Relaxed crystal structures

ZrTeSe (F-43m), relaxed in r2SCAN+rVV10:
{"group": "F-43m", "cell": {"a": 11.184}, "sites": [["Zr", "16e", 0.6205, 0.6205, 0.6205], ["Se", "16e", 0.3792, 0.3792, 0.3792], ["Te", "16e", 0.8801, 0.8801, 0.8801]]}

ZrSeS (P2/m), relaxed in r2SCAN+rVV10:
{"group": "P2/m", "cell": {"a": 5.984, "b": 3.75, "c": 12.778, "beta": 89.69}, "sites": [["Zr", "1a", 0, 0, 0], ["Zr", "1g", 0.5, 0, 0.5], ["Zr", "2n", 1.0067, 0.5, 0.2594], ["Se", "2m", 0.7438, 0, 0.173], ["Se", "2n", 0.2612, 0.5, 0.0861], ["S", "2n", 0.729, 0.5, 0.4187], ["S", "2m", 0.2361, 0, 0.3382]]}

ZrSeS (P2/m), relaxed in r2SCAN+rVV10:
{"group": "P2/m", "cell": {"a": 12.129, "b": 3.745, "c": 12.918, "beta": 97.69}, "sites": [["Zr", "1a", 0, 0, 0], ["Zr", "1h", 0.5, 0.5, 0.5], ["Zr", "2n", -0.0066, 0.5, 0.2548], ["Zr", "2m", 0.7616, 0, 0.4727], ["Se", "2m", 0.1266, 0, 0.1873], ["Se", "2n", 0.8677, 0.5, 0.0672], ["Se", "2m", 0.6187, 0, 0.6148], ["S", "2m", 0.8783, 0, 0.3172], ["S", "2n", 0.1227, 0.5, 0.4335], ["S", "2n", 0.6464, 0.5, 0.3746]]}

ZrSeS (C2/m), relaxed in r2SCAN+rVV10:
{"group": "C2/m", "cell": {"a": 17.892, "b": 3.75, "c": 17.549, "beta": 114.26}, "sites": [["Zr", "4i", 0.7, 0, 0.9017], ["Zr", "4i", 0.0933, 0, 0.6975], ["Zr", "4i", 0.3474, 0, 0.5149], ["Se", "4i", 0.7123, 0, 0.7546], ["Se", "4i", 0.0808, 0, 0.8444], ["Se", "4i", 0.8061, 0, 0.601], ["S", "4i", 0.3064, 0, 0.9548], ["S", "4i", 0.4904, 0, 0.6433], ["S", "4i", 0.1102, 0, 0.5558]]}

ZrTeSe (C2/m), relaxed in r2SCAN+rVV10:
{"group": "C2/m", "cell": {"a": 18.616, "b": 3.907, "c": 18.684, "beta": 113.56}, "sites": [["Zr", "4i", 0.6984, 0, 0.9064], ["Zr", "4i", 0.0864, 0, 0.7079], ["Zr", "4i", 0.3425, 0, 0.5222], ["Te", "4i", 0.7132, 0, 0.7575], ["Te", "4i", 0.0704, 0, 0.8547], ["Te", "4i", 0.1025, 0, 0.5566], ["Se", "4i", 0.3057, 0, 0.9512], ["Se", "4i", 0.4834, 0, 0.6504], ["Se", "4i", 0.7999, 0, 0.5944]]}
